Relaxed structures from a DFT study of W(C2H4)Cl4 adsorbed on W(110)

They can include metastable forms and reference structures, such as a clean host or a free molecule. Learned potentials proposed many of the starting structures, and made any amorphous part.

A slab (C2Cl4H4W65), relaxed in rev-vdW-DF2 with the first 32 atoms held:
75
Lattice="10.9878 0 0 -3.6626 10.3594 0 0 0 25" pbc="T T F"
W 0 0 6
W 2.747 0 6
W 5.494 0 6
W 8.241 0 6
W -0.916 2.59 6
W 1.831 2.59 6
W 4.578 2.59 6
W 7.325 2.59 6
W -1.831 5.18 6
W 0.916 5.18 6
W 3.663 5.18 6
W 6.41 5.18 6
W -2.747 7.769 6
W 0 7.769 6
W 2.747 7.769 6
W 5.494 7.769 6
W 0.916 1.295 8.243
W 3.663 1.295 8.243
W 6.41 1.295 8.243
W 9.156 1.295 8.243
W 0 3.885 8.243
W 2.747 3.885 8.243
W 5.494 3.885 8.243
W 8.241 3.885 8.243
W -0.916 6.475 8.243
W 1.831 6.475 8.243
W 4.578 6.475 8.243
W 7.325 6.475 8.243
W -1.831 9.064 8.243
W 0.916 9.064 8.243
W 3.663 9.064 8.243
W 6.41 9.064 8.243
W 8.269 0.021 10.462
W -0.914 2.592 10.501
W 1.827 2.573 10.468
W 4.569 2.595 10.488
W 7.321 2.598 10.476
W 0.894 5.156 10.473
W 3.641 5.188 10.495
W 6.389 5.198 10.494
W 9.142 5.183 10.49
W 0.003 7.755 10.497
W 2.749 7.767 10.486
W 5.488 7.79 10.505
W 8.237 7.771 10.513
W -0.905 10.35 10.489
W -3.652 10.353 10.494
W 1.853 10.356 10.477
W 0.938 1.289 12.649
W 3.672 1.302 12.629
W 9.165 1.329 12.618
W 6.42 1.35 12.624
W 0.004 3.863 12.625
W 5.54 3.865 12.65
W 2.733 3.882 12.669
W 8.23 3.901 12.659
W 1.762 6.445 12.696
W -0.947 6.497 12.72
W 7.301 6.461 12.659
W 6.415 9.024 12.733
W -1.838 9.078 12.652
W 0.964 9.096 12.718
W 3.684 9.129 12.673
W 4.487 6.445 12.796
C 4.263 4.718 14.348
H 3.297 4.18 14.667
H 5.103 4.072 14.758
W 2.73 7.799 14.751
Cl 0.526 6.299 14.926
Cl 4.909 9.246 14.916
C 4.304 6.089 14.998
Cl 0.895 9.476 15.138
H 5.246 6.31 15.521
H 3.504 6.117 15.785
Cl 2.771 7.875 17.166

A slab (C2Cl4H4W65), relaxed in rev-vdW-DF2 with the first 32 atoms held:
75
Lattice="10.9878 0 0 -3.6626 10.3594 0 0 0 25" pbc="T T F"
W 0 0 6
W 2.747 0 6
W 5.494 0 6
W 8.241 0 6
W -0.916 2.59 6
W 1.831 2.59 6
W 4.578 2.59 6
W 7.325 2.59 6
W -1.831 5.18 6
W 0.916 5.18 6
W 3.663 5.18 6
W 6.41 5.18 6
W -2.747 7.769 6
W 0 7.769 6
W 2.747 7.769 6
W 5.494 7.769 6
W 0.916 1.295 8.243
W 3.663 1.295 8.243
W 6.41 1.295 8.243
W 9.156 1.295 8.243
W 0 3.885 8.243
W 2.747 3.885 8.243
W 5.494 3.885 8.243
W 8.241 3.885 8.243
W -0.916 6.475 8.243
W 1.831 6.475 8.243
W 4.578 6.475 8.243
W 7.325 6.475 8.243
W -1.831 9.064 8.243
W 0.916 9.064 8.243
W 3.663 9.064 8.243
W 6.41 9.064 8.243
W 2.738 0.012 10.515
W 5.489 0 10.497
W 8.238 0.004 10.496
W -0.914 2.599 10.484
W 1.852 2.606 10.478
W 4.586 2.585 10.492
W 7.34 2.595 10.47
W -1.823 5.176 10.493
W 0.913 5.176 10.497
W 3.673 5.185 10.483
W 6.41 5.179 10.489
W -0.014 7.77 10.491
W 2.735 7.759 10.466
W 5.488 7.775 10.495
W 8.238 7.765 10.483
W 7.327 10.335 10.497
W 5.48 3.878 12.649
W 7.313 6.45 12.633
W 1.844 6.507 12.638
W 4.58 6.459 12.647
W 0.899 1.328 12.669
W 6.383 1.331 12.672
W 9.095 1.298 12.678
W 8.232 3.845 12.656
W -0.055 3.922 12.685
W 2.77 3.887 12.668
W -0.891 6.467 12.658
W 3.688 9.027 12.672
W 6.455 8.999 12.685
W 1.001 9.065 12.651
W 3.677 1.252 12.766
W -1.865 9.07 12.781
C 4.99 0.47 14.434
Cl 5.125 9.9 14.59
Cl 1.249 3.071 14.704
H 1.38 9.74 14.738
W 1.778 0.393 14.828
H 5.984 0.907 14.77
C 3.82 1.14 15.133
Cl -1.262 8.422 15.201
H 4.007 2.193 15.391
H 3.592 0.603 16.095
Cl 0.33 0.402 16.645
